Relaxed structures from a DFT study of Zr on Ru's site at the I2 stacking fault on (0001) in Ru (P63/mmc)

They can include metastable forms and reference structures, such as a clean host or a free molecule. Learned potentials proposed many of the starting structures, and made any amorphous part.

A guest at one site (Ru143Zr), relaxed in r2SCAN:
144
Lattice="8.1128 -4.6839 0 0 9.3679 0 -1.3521 -0.7807 25.6536" pbc="T T T"
Ru 6.763 -3.902 2.08
Ru 2.705 -1.56 2.079
Ru 5.411 -1.561 2.08
Ru 1.354 0.781 2.094
Ru 4.057 0.782 2.081
Ru 6.762 0.782 2.082
Ru 0.002 3.123 2.079
Ru 2.706 3.123 2.081
Ru 5.409 3.123 2.079
Ru 1.354 5.466 2.08
Ru 4.058 5.465 2.082
Ru 0.002 7.808 2.08
Ru 4.063 -2.342 4.209
Ru 6.765 -2.339 4.218
Ru 0.004 0.002 4.213
Ru 2.709 0.002 4.214
Ru 5.416 0.002 4.209
Ru 1.356 2.345 4.214
Ru 4.06 2.344 4.219
Ru 6.762 2.342 4.209
Ru 0.003 4.689 4.209
Ru 2.71 4.689 4.209
Ru 5.409 4.685 4.209
Ru 1.357 7.028 4.218
Ru 6.755 -3.896 6.334
Ru 2.703 -1.57 6.335
Ru 4.064 0.787 6.337
Ru 6.762 0.781 6.35
Ru -0.008 3.125 6.335
Ru 2.714 3.126 6.337
Ru 4.057 5.466 6.35
Ru 0.003 7.799 6.334
Ru 5.415 -1.564 6.356
Ru 1.353 0.781 6.357
Ru 5.404 3.12 6.355
Ru 1.353 5.471 6.356
Ru -0.02 -0.011 8.424
Ru 2.728 -0.011 8.428
Ru 1.354 2.368 8.428
Ru 6.78 -2.35 8.481
Ru 4.061 -2.341 8.457
Ru 5.412 0 8.457
Ru 4.044 2.335 8.478
Ru 6.762 2.344 8.457
Ru 0.003 4.687 8.457
Ru 2.706 4.687 8.457
Ru 5.411 4.684 8.457
Ru 1.355 7.047 8.481
Ru 6.666 -3.917 10.612
Ru 2.749 -1.635 10.612
Ru 5.399 -1.564 10.597
Ru 4.132 0.766 10.611
Ru 6.749 0.775 10.601
Ru 5.402 3.119 10.597
Ru -0.042 3.198 10.612
Ru 2.729 3.195 10.611
Ru 1.345 5.458 10.597
Ru 4.046 5.457 10.601
Ru -0.059 7.732 10.612
Zr 1.34 0.773 10.674
Ru 5.44 -3.103 12.846
Ru 4.035 -0.761 12.824
Ru 6.768 -0.8 12.843
Ru 5.394 1.581 12.842
Ru 1.359 3.875 12.824
Ru 4.066 3.881 12.842
Ru 6.797 3.925 12.826
Ru 0.033 6.262 12.846
Ru 2.691 6.261 12.843
Ru 1.364 -0.846 12.911
Ru -0.051 1.604 12.911
Ru 2.766 1.597 12.904
Ru 4.051 -2.343 14.978
Ru 6.745 -2.336 14.995
Ru -0.006 -0.003 14.988
Ru 2.707 -0.003 14.989
Ru 5.404 0.002 14.978
Ru 1.351 2.346 14.989
Ru 4.065 2.347 14.994
Ru 6.762 2.341 14.977
Ru -0.003 4.68 14.978
Ru 2.704 4.679 14.978
Ru 5.408 4.686 14.977
Ru 1.349 7.009 14.995
Ru 5.404 -3.124 17.093
Ru 1.351 -0.781 17.099
Ru 4.057 -0.781 17.087
Ru 6.758 -0.777 17.092
Ru 0 1.56 17.099
Ru 2.703 1.56 17.101
Ru 5.412 1.561 17.091
Ru 1.352 3.904 17.087
Ru 4.058 3.906 17.091
Ru 6.76 3.903 17.086
Ru -0.003 6.242 17.093
Ru 2.706 6.241 17.092
Ru 4.053 -2.344 19.23
Ru 6.755 -2.344 19.225
Ru -0.006 -0.004 19.23
Ru 2.702 -0.003 19.229
Ru 5.405 -0.002 19.231
Ru 1.348 2.341 19.229
Ru 4.053 2.34 19.225
Ru 6.757 2.341 19.23
Ru -0.004 4.682 19.23
Ru 2.701 4.682 19.231
Ru 5.406 4.681 19.23
Ru 1.348 7.022 19.225
Ru 5.407 -3.123 21.361
Ru 1.351 -0.782 21.359
Ru 4.055 -0.782 21.357
Ru 6.758 -0.782 21.358
Ru -0.001 1.561 21.359
Ru 2.704 1.561 21.361
Ru 5.406 1.56 21.358
Ru 1.351 3.903 21.357
Ru 4.054 3.902 21.358
Ru 6.76 3.903 21.359
Ru -0.001 6.244 21.361
Ru 2.702 6.244 21.358
Ru 4.054 -2.343 23.485
Ru 6.758 -2.343 23.482
Ru -0.003 -0.001 23.483
Ru 2.703 -0.001 23.483
Ru 5.405 -0.001 23.487
Ru 1.35 2.341 23.483
Ru 4.054 2.341 23.483
Ru 6.759 2.34 23.484
Ru -0.002 4.683 23.485
Ru 2.701 4.682 23.487
Ru 5.406 4.683 23.484
Ru 1.35 7.024 23.482
Ru 2.706 -3.122 25.609
Ru 5.412 -3.121 25.611
Ru -1.348 -0.779 25.606
Ru 1.353 -0.779 25.607
Ru 4.059 -0.779 25.609
Ru 0.002 1.561 25.607
Ru 2.706 1.562 25.612
Ru 5.411 1.562 25.609
Ru -1.351 3.904 25.609
Ru 1.355 3.904 25.609
Ru 4.059 3.905 25.609
Ru 0.003 6.248 25.611

A guest at one site (Ru143Zr), relaxed in r2SCAN:
144
Lattice="8.1128 -4.6839 0 0 9.3679 0 -1.3521 -0.7807 25.6536" pbc="T T T"
Ru 6.761 -3.902 2.083
Ru 2.705 -1.559 2.081
Ru 5.409 -1.559 2.075
Ru 1.355 0.782 2.083
Ru 4.06 0.783 2.074
Ru 6.762 0.78 2.074
Ru 0.002 3.122 2.081
Ru 2.708 3.124 2.074
Ru 5.412 3.124 2.081
Ru 1.354 5.464 2.075
Ru 4.057 5.466 2.074
Ru 0.001 7.806 2.083
Ru 4.059 -2.338 4.214
Ru 6.769 -2.326 4.197
Ru 0.004 0.002 4.229
Ru 2.719 -0.007 4.197
Ru 5.413 0.003 4.209
Ru 4.062 2.345 4.214
Ru 6.752 2.34 4.198
Ru 1.353 2.358 4.197
Ru 0.004 4.684 4.214
Ru 2.709 4.687 4.209
Ru 5.402 4.677 4.198
Ru 1.37 7.025 4.197
Ru 6.737 -3.888 6.306
Ru 5.404 -1.559 6.346
Ru 1.379 0.796 6.306
Ru 4.061 0.784 6.346
Ru 6.762 0.776 6.347
Ru 2.71 3.125 6.346
Ru 1.352 5.46 6.346
Ru 4.053 5.468 6.347
Ru 0.002 7.778 6.306
Ru 2.695 -1.556 6.357
Ru 0 3.112 6.357
Ru 5.42 3.129 6.358
Ru 4.059 -2.34 8.468
Ru 6.745 -2.298 8.471
Zr 0.004 0.002 8.531
Ru 2.754 -0.006 8.472
Ru 5.411 0.001 8.476
Ru 4.058 2.343 8.466
Ru 6.736 2.308 8.472
Ru 1.372 2.387 8.472
Ru 0.003 4.685 8.468
Ru 2.707 4.685 8.476
Ru 5.367 4.679 8.472
Ru 1.382 6.991 8.471
Ru 2.675 -1.559 10.598
Ru 5.388 -1.576 10.614
Ru 4.044 0.794 10.614
Ru 6.768 0.769 10.615
Ru -0.013 3.096 10.598
Ru 2.71 3.106 10.614
Ru 5.416 3.127 10.6
Ru 1.329 5.454 10.614
Ru 4.05 5.477 10.615
Ru 6.681 -3.867 10.699
Ru 1.416 0.817 10.704
Ru -0.009 7.719 10.699
Ru 1.351 -0.772 12.845
Ru 0.007 1.556 12.845
Ru 2.72 1.57 12.846
Ru 6.778 3.913 12.846
Ru 5.405 -3.111 12.851
Ru 4.072 -0.77 12.853
Ru 6.761 -0.773 12.851
Ru 5.421 1.559 12.852
Ru 1.369 3.911 12.853
Ru 4.06 3.915 12.852
Ru 0.008 6.236 12.851
Ru 2.711 6.242 12.851
Ru 4.049 -2.34 14.979
Ru 6.756 -2.343 14.986
Ru -0.002 -0.001 14.983
Ru 2.704 -0.001 14.985
Ru 5.406 -0.002 14.975
Ru 1.351 2.342 14.985
Ru 4.058 2.343 14.979
Ru 6.758 2.339 14.985
Ru -0.002 4.677 14.979
Ru 2.701 4.682 14.975
Ru 5.405 4.683 14.985
Ru 1.349 7.022 14.986
Ru 5.407 -3.122 17.088
Ru 1.352 -0.782 17.091
Ru 4.056 -0.78 17.093
Ru 6.758 -0.781 17.092
Ru -0.001 1.562 17.091
Ru 2.704 1.561 17.087
Ru 5.408 1.56 17.092
Ru 1.353 3.902 17.093
Ru 4.055 3.904 17.092
Ru 6.758 3.902 17.09
Ru -0.001 6.243 17.088
Ru 2.703 6.243 17.092
Ru 4.052 -2.343 19.223
Ru 6.756 -2.346 19.227
Ru -0.005 -0.003 19.224
Ru 2.7 -0.001 19.225
Ru 5.404 -0.003 19.222
Ru 1.349 2.339 19.225
Ru 4.054 2.34 19.226
Ru 6.757 2.34 19.227
Ru -0.004 4.681 19.223
Ru 2.7 4.681 19.222
Ru 5.405 4.682 19.227
Ru 1.346 7.024 19.227
Ru 5.406 -3.122 21.354
Ru 1.351 -0.782 21.355
Ru 4.055 -0.781 21.356
Ru 6.759 -0.782 21.354
Ru -0.001 1.561 21.355
Ru 2.703 1.561 21.353
Ru 5.407 1.56 21.355
Ru 1.351 3.902 21.356
Ru 4.054 3.902 21.355
Ru 6.76 3.903 21.358
Ru 0 6.243 21.354
Ru 2.703 6.244 21.354
Ru 4.054 -2.343 23.48
Ru 6.758 -2.344 23.482
Ru -0.003 -0.002 23.479
Ru 2.702 -0.001 23.481
Ru 5.407 -0.001 23.479
Ru 1.351 2.341 23.481
Ru 4.055 2.341 23.481
Ru 6.759 2.342 23.479
Ru -0.002 4.683 23.48
Ru 2.702 4.683 23.479
Ru 5.408 4.683 23.479
Ru 1.349 7.024 23.482
Ru 2.706 -3.121 25.604
Ru 5.412 -3.121 25.604
Ru -1.349 -0.779 25.617
Ru 1.354 -0.78 25.603
Ru 4.059 -0.779 25.607
Ru 0.001 1.562 25.603
Ru 2.707 1.563 25.603
Ru 5.411 1.564 25.604
Ru -1.35 3.904 25.604
Ru 1.355 3.905 25.607
Ru 4.06 3.904 25.604
Ru 0.003 6.248 25.604

A guest at one site (Ru143Zr), relaxed in r2SCAN:
144
Lattice="8.1128 -4.6839 0 0 9.3679 0 -1.3521 -0.7807 25.6536" pbc="T T T"
Ru 6.752 -3.892 2.064
Ru 2.702 -1.574 2.063
Ru 5.412 -1.561 2.077
Ru 1.354 0.782 2.094
Ru 4.069 0.792 2.064
Ru 6.762 0.782 2.075
Ru -0.013 3.127 2.063
Ru 2.72 3.128 2.064
Ru 5.409 3.123 2.076
Ru 1.354 5.467 2.077
Ru 4.058 5.465 2.075
Ru 0.005 7.793 2.064
Ru 4.065 -2.339 4.208
Ru 6.773 -2.343 4.222
Ru -0.029 -0.017 4.158
Ru 2.741 -0.018 4.16
Ru 5.414 -0.002 4.208
Ru 4.053 2.34 4.222
Ru 6.759 2.346 4.208
Ru 1.355 2.383 4.16
Ru 0.007 4.69 4.208
Ru 2.705 4.69 4.208
Ru 5.411 4.681 4.208
Ru 1.357 7.038 4.222
Ru 6.71 -3.897 6.361
Ru 2.725 -1.609 6.362
Ru 5.408 -1.561 6.363
Zr 1.353 0.781 6.361
Ru 4.107 0.787 6.362
Ru 6.761 0.781 6.365
Ru 5.41 3.123 6.364
Ru -0.031 3.164 6.362
Ru 2.736 3.164 6.362
Ru 1.352 5.464 6.363
Ru 4.057 5.465 6.365
Ru -0.02 7.76 6.361
Ru 4.065 -2.341 8.489
Ru 6.773 -2.346 8.477
Ru -0.028 -0.016 8.533
Ru 2.735 -0.016 8.532
Ru 5.414 -0.004 8.489
Ru 4.05 2.338 8.477
Ru 6.757 2.343 8.489
Ru 1.354 2.377 8.532
Ru 0.005 4.691 8.489
Ru 2.703 4.691 8.489
Ru 5.408 4.68 8.489
Ru 1.355 7.038 8.477
Ru 6.737 -3.906 10.638
Ru 2.699 -1.582 10.638
Ru 5.4 -1.566 10.614
Ru 1.342 0.775 10.591
Ru 4.064 0.778 10.639
Ru 6.75 0.774 10.621
Ru -0.021 3.129 10.638
Ru 2.705 3.131 10.639
Ru 5.399 3.117 10.616
Ru 1.344 5.46 10.614
Ru 4.046 5.459 10.621
Ru -0.015 7.787 10.638
Ru 5.42 -3.119 12.849
Ru 4.062 -0.774 12.845
Ru 6.773 -0.775 12.848
Ru 5.414 1.564 12.846
Ru 1.361 3.905 12.845
Ru 4.062 3.907 12.846
Ru 6.776 3.912 12.846
Ru 0.009 6.253 12.849
Ru 2.715 6.253 12.848
Ru 1.361 -0.779 12.852
Ru 0.006 1.568 12.852
Ru 2.717 1.569 12.854
Ru 4.054 -2.343 14.98
Ru 6.758 -2.343 14.978
Ru -0.002 -0.001 14.979
Ru 2.702 -0.001 14.978
Ru 5.407 -0.001 14.98
Ru 1.35 2.341 14.978
Ru 4.055 2.341 14.978
Ru 6.759 2.341 14.979
Ru -0.002 4.682 14.98
Ru 2.703 4.683 14.98
Ru 5.407 4.683 14.979
Ru 1.35 7.024 14.978
Ru 5.408 -3.123 17.088
Ru 1.351 -0.781 17.087
Ru 4.056 -0.781 17.086
Ru 6.759 -0.78 17.086
Ru -0.001 1.561 17.087
Ru 2.703 1.561 17.088
Ru 5.409 1.56 17.086
Ru 1.352 3.903 17.086
Ru 4.056 3.904 17.086
Ru 6.76 3.903 17.087
Ru -0.001 6.245 17.088
Ru 2.704 6.244 17.086
Ru 4.052 -2.343 19.221
Ru 6.756 -2.344 19.22
Ru -0.005 -0.003 19.224
Ru 2.7 -0.002 19.221
Ru 5.404 -0.003 19.222
Ru 1.349 2.34 19.221
Ru 4.053 2.34 19.219
Ru 6.757 2.34 19.221
Ru -0.003 4.681 19.221
Ru 2.7 4.681 19.222
Ru 5.406 4.682 19.221
Ru 1.348 7.023 19.22
Ru 5.407 -3.123 21.351
Ru 1.35 -0.781 21.35
Ru 4.055 -0.782 21.35
Ru 6.759 -0.781 21.35
Ru -0.001 1.56 21.35
Ru 2.703 1.561 21.352
Ru 5.407 1.561 21.35
Ru 1.351 3.902 21.35
Ru 4.055 3.903 21.35
Ru 6.76 3.903 21.35
Ru -0.001 6.244 21.351
Ru 2.703 6.244 21.35
Ru 4.054 -2.343 23.475
Ru 6.757 -2.344 23.474
Ru -0.002 -0.001 23.486
Ru 2.701 0 23.474
Ru 5.407 -0.001 23.477
Ru 1.35 2.339 23.474
Ru 4.054 2.34 23.474
Ru 6.76 2.341 23.474
Ru -0.002 4.683 23.475
Ru 2.702 4.683 23.477
Ru 5.408 4.684 23.474
Ru 1.348 7.024 23.474
Ru 5.411 -3.122 25.604
Ru 1.356 -0.78 25.605
Ru 4.06 -0.78 25.599
Ru 6.763 -0.777 25.599
Ru 0.002 1.564 25.605
Ru 2.706 1.562 25.603
Ru 5.409 1.562 25.598
Ru 1.355 3.906 25.599
Ru 4.057 3.904 25.598
Ru 6.762 3.904 25.604
Ru 0.002 6.247 25.604
Ru 2.708 6.245 25.599

A guest at one site (Ru143Zr), relaxed in r2SCAN:
144
Lattice="8.1128 -4.6839 0 0 9.3679 0 -1.3521 -0.7807 25.6536" pbc="T T T"
Ru 6.711 -3.896 2.088
Ru 2.726 -1.608 2.089
Ru 5.408 -1.56 2.088
Zr 1.354 0.782 2.095
Ru 4.108 0.788 2.089
Ru 6.762 0.782 2.089
Ru 5.411 3.124 2.088
Ru -0.03 3.164 2.089
Ru 2.736 3.164 2.089
Ru 1.353 5.464 2.088
Ru 4.058 5.465 2.089
Ru -0.018 7.76 2.088
Ru 4.065 -2.339 4.238
Ru 6.774 -2.344 4.223
Ru 5.415 -0.002 4.238
Ru 4.053 2.34 4.224
Ru 6.76 2.346 4.238
Ru 0.007 4.69 4.238
Ru 2.706 4.69 4.238
Ru 5.411 4.682 4.238
Ru 1.357 7.039 4.223
Ru -0.029 -0.017 4.287
Ru 2.741 -0.017 4.286
Ru 1.355 2.382 4.286
Ru 6.752 -3.893 6.387
Ru 2.701 -1.574 6.389
Ru 5.411 -1.562 6.372
Ru 1.353 0.781 6.359
Ru 4.067 0.791 6.387
Ru 6.761 0.781 6.376
Ru -0.013 3.126 6.389
Ru 2.719 3.126 6.387
Ru 5.408 3.122 6.373
Ru 1.353 5.467 6.372
Ru 4.057 5.465 6.376
Ru 0.005 7.793 6.387
Ru 4.061 -2.342 8.489
Ru 6.763 -2.341 8.484
Ru 0.002 0.001 8.483
Ru 2.707 0.001 8.484
Ru 5.413 0 8.489
Ru 1.355 2.343 8.484
Ru 4.059 2.343 8.486
Ru 6.761 2.342 8.489
Ru 0.002 4.688 8.489
Ru 2.706 4.688 8.489
Ru 5.409 4.684 8.489
Ru 1.354 7.027 8.484
Ru 6.752 -3.911 10.619
Ru 2.696 -1.567 10.62
Ru 5.397 -1.564 10.619
Ru 1.341 0.774 10.601
Ru 4.048 0.773 10.619
Ru 6.751 0.775 10.614
Ru -0.009 3.118 10.62
Ru 2.693 3.12 10.619
Ru 5.401 3.118 10.621
Ru 1.344 5.456 10.619
Ru 4.046 5.459 10.614
Ru -0.01 7.803 10.619
Ru 5.421 -3.116 12.844
Ru 1.364 -0.779 12.842
Ru 4.065 -0.777 12.837
Ru 6.772 -0.779 12.84
Ru 0.008 1.571 12.842
Ru 2.715 1.567 12.843
Ru 5.414 1.57 12.839
Ru 1.359 3.909 12.837
Ru 4.066 3.904 12.839
Ru 6.769 3.908 12.838
Ru 0.012 6.253 12.844
Ru 2.711 6.254 12.84
Ru 4.054 -2.343 14.97
Ru 6.759 -2.344 14.969
Ru -0.002 -0.001 14.971
Ru 2.702 -0.001 14.97
Ru 5.406 -0.001 14.97
Ru 1.35 2.34 14.97
Ru 4.054 2.34 14.969
Ru 6.759 2.34 14.97
Ru -0.002 4.683 14.97
Ru 2.702 4.682 14.97
Ru 5.406 4.684 14.97
Ru 1.35 7.025 14.969
Ru 5.408 -3.124 17.079
Ru 1.35 -0.78 17.078
Ru 4.056 -0.781 17.077
Ru 6.759 -0.781 17.078
Ru -0.001 1.559 17.078
Ru 2.703 1.561 17.08
Ru 5.409 1.56 17.078
Ru 1.352 3.903 17.077
Ru 4.056 3.904 17.078
Ru 6.761 3.904 17.076
Ru -0.001 6.246 17.079
Ru 2.703 6.244 17.078
Ru 4.053 -2.344 19.21
Ru 6.755 -2.345 19.211
Ru -0.004 -0.002 19.226
Ru 2.7 -0.001 19.212
Ru 5.405 -0.002 19.213
Ru 1.349 2.338 19.212
Ru 4.052 2.339 19.209
Ru 6.758 2.34 19.211
Ru -0.004 4.682 19.21
Ru 2.701 4.682 19.213
Ru 5.406 4.683 19.211
Ru 1.346 7.023 19.211
Ru 5.407 -3.124 21.346
Ru 1.352 -0.782 21.346
Ru 4.058 -0.782 21.34
Ru 6.759 -0.779 21.34
Ru -0.001 1.562 21.346
Ru 2.703 1.561 21.346
Ru 5.405 1.559 21.34
Ru 1.352 3.905 21.34
Ru 4.053 3.902 21.34
Ru 6.758 3.902 21.346
Ru -0.002 6.244 21.346
Ru 2.705 6.242 21.34
Ru 4.056 -2.344 23.474
Ru 6.744 -2.34 23.457
Ru -0.002 -0.001 23.485
Ru 2.712 0.009 23.459
Ru 5.406 -0.002 23.471
Ru 1.364 2.345 23.459
Ru 4.053 2.34 23.474
Ru 6.763 2.327 23.459
Ru -0.002 4.685 23.474
Ru 2.702 4.683 23.471
Ru 5.396 4.694 23.459
Ru 1.345 7.01 23.457
Ru 2.711 -3.122 25.598
Ru 5.42 -3.126 25.612
Ru 1.385 -0.798 25.552
Ru 4.061 -0.783 25.598
Ru 0.001 1.598 25.552
Ru 2.698 1.558 25.612
Ru 5.406 1.563 25.597
Ru -1.348 3.909 25.598
Ru 1.352 3.908 25.598
Ru 4.057 3.901 25.597
Ru 6.732 3.887 25.551
Ru 0.003 6.257 25.612

A guest at one site (Ru143Zr), relaxed in r2SCAN:
144
Lattice="8.1128 -4.6839 0 0 9.3679 0 -1.3521 -0.7807 25.6536" pbc="T T T"
Ru 2.697 -1.557 2.089
Ru 5.405 -1.561 2.104
Ru 4.059 0.786 2.104
Ru 6.765 0.778 2.104
Ru 0 3.115 2.089
Ru 2.711 3.122 2.104
Ru 5.417 3.127 2.089
Ru 1.35 5.461 2.104
Ru 4.056 5.47 2.104
Ru 6.73 -3.883 2.152
Ru 1.386 0.8 2.153
Ru 0.002 7.769 2.152
Ru 4.059 -2.339 4.233
Ru 6.769 -2.325 4.25
Ru 0.003 0.002 4.219
Ru 2.719 -0.009 4.249
Ru 5.413 0.002 4.237
Ru 4.062 2.345 4.234
Ru 6.75 2.34 4.248
Ru 1.352 2.359 4.249
Ru 0.004 4.684 4.233
Ru 2.708 4.686 4.237
Ru 5.401 4.675 4.248
Ru 1.371 7.024 4.25
Ru 6.76 -3.902 6.371
Ru 2.705 -1.56 6.371
Ru 5.407 -1.559 6.376
Ru 1.354 0.781 6.371
Ru 4.06 0.782 6.376
Ru 6.761 0.778 6.376
Ru 0.001 3.122 6.371
Ru 2.707 3.125 6.376
Ru 5.41 3.123 6.371
Ru 1.354 5.462 6.376
Ru 4.054 5.466 6.376
Ru 0.001 7.805 6.371
Ru 4.058 -2.341 8.484
Ru 6.764 -2.34 8.484
Ru 0.002 0.001 8.474
Ru 2.706 0 8.484
Ru 5.41 0.001 8.483
Ru 1.353 2.343 8.484
Ru 4.06 2.344 8.485
Ru 6.762 2.344 8.483
Ru 0.002 4.684 8.484
Ru 2.706 4.685 8.483
Ru 5.411 4.684 8.483
Ru 1.356 7.028 8.484
Ru 6.749 -3.906 10.612
Ru 2.693 -1.567 10.611
Ru 5.399 -1.568 10.612
Ru 1.344 0.776 10.613
Ru 4.047 0.777 10.612
Ru 6.753 0.776 10.613
Ru -0.01 3.116 10.611
Ru 2.696 3.116 10.612
Ru 5.399 3.117 10.611
Ru 1.342 5.46 10.612
Ru 4.049 5.46 10.613
Ru -0.008 7.798 10.612
Ru 5.417 -3.116 12.835
Ru 1.361 -0.775 12.835
Ru 4.068 -0.774 12.837
Ru 6.769 -0.773 12.836
Ru 0.009 1.566 12.835
Ru 2.711 1.565 12.833
Ru 5.418 1.565 12.836
Ru 1.364 3.91 12.837
Ru 4.064 3.91 12.836
Ru 6.773 3.91 12.841
Ru 0.01 6.249 12.835
Ru 2.715 6.248 12.836
Ru 4.054 -2.342 14.965
Ru 6.759 -2.343 14.966
Ru -0.003 -0.002 14.966
Ru 2.702 -0.001 14.965
Ru 5.407 -0.001 14.965
Ru 1.35 2.341 14.965
Ru 4.055 2.341 14.966
Ru 6.759 2.342 14.965
Ru -0.002 4.682 14.965
Ru 2.703 4.683 14.965
Ru 5.408 4.682 14.965
Ru 1.35 7.025 14.966
Ru 5.408 -3.123 17.072
Ru 1.351 -0.782 17.073
Ru 4.056 -0.781 17.074
Ru 6.76 -0.782 17.072
Ru -0.002 1.561 17.073
Ru 2.704 1.561 17.072
Ru 5.408 1.562 17.072
Ru 1.352 3.903 17.074
Ru 4.057 3.902 17.072
Ru 6.76 3.903 17.086
Ru 0 6.245 17.072
Ru 2.703 6.245 17.072
Ru 4.051 -2.343 19.206
Ru 6.757 -2.345 19.212
Ru -0.003 -0.002 19.214
Ru 2.702 -0.001 19.206
Ru 5.404 -0.004 19.206
Ru 1.35 2.341 19.206
Ru 4.054 2.34 19.212
Ru 6.757 2.338 19.213
Ru -0.003 4.679 19.206
Ru 2.699 4.682 19.206
Ru 5.403 4.682 19.213
Ru 1.347 7.024 19.212
Ru 5.41 -3.109 21.329
Ru 1.362 -0.792 21.329
Ru 4.055 -0.781 21.34
Ru 6.76 -0.783 21.345
Ru -0.004 1.576 21.329
Ru 2.704 1.561 21.344
Ru 5.393 1.555 21.331
Ru 1.351 3.902 21.34
Ru 4.044 3.893 21.331
Ru 0.013 6.24 21.329
Ru 2.702 6.245 21.345
Ru 6.759 3.902 21.358
Ru 0.028 0.016 23.42
Ru 6.759 2.305 23.423
Ru 5.376 4.702 23.423
Ru 6.757 -2.354 23.483
Ru 4.049 -2.343 23.469
Ru 2.704 0.003 23.47
Ru 5.408 -0.006 23.469
Ru 1.354 2.34 23.47
Ru 4.062 2.345 23.483
Ru -0.005 4.678 23.469
Ru 2.699 4.686 23.469
Ru 1.34 7.029 23.483
Ru 2.709 -3.122 25.613
Ru 5.391 -3.074 25.613
Zr -1.35 -0.78 25.619
Ru 1.405 -0.786 25.613
Ru 4.058 -0.779 25.613
Ru 5.38 1.523 25.613
Ru 0.021 1.61 25.613
Ru 2.705 1.562 25.613
Ru -1.349 3.907 25.613
Ru 1.354 3.904 25.613
Ru 4.009 3.898 25.613
Ru 0.034 6.206 25.613
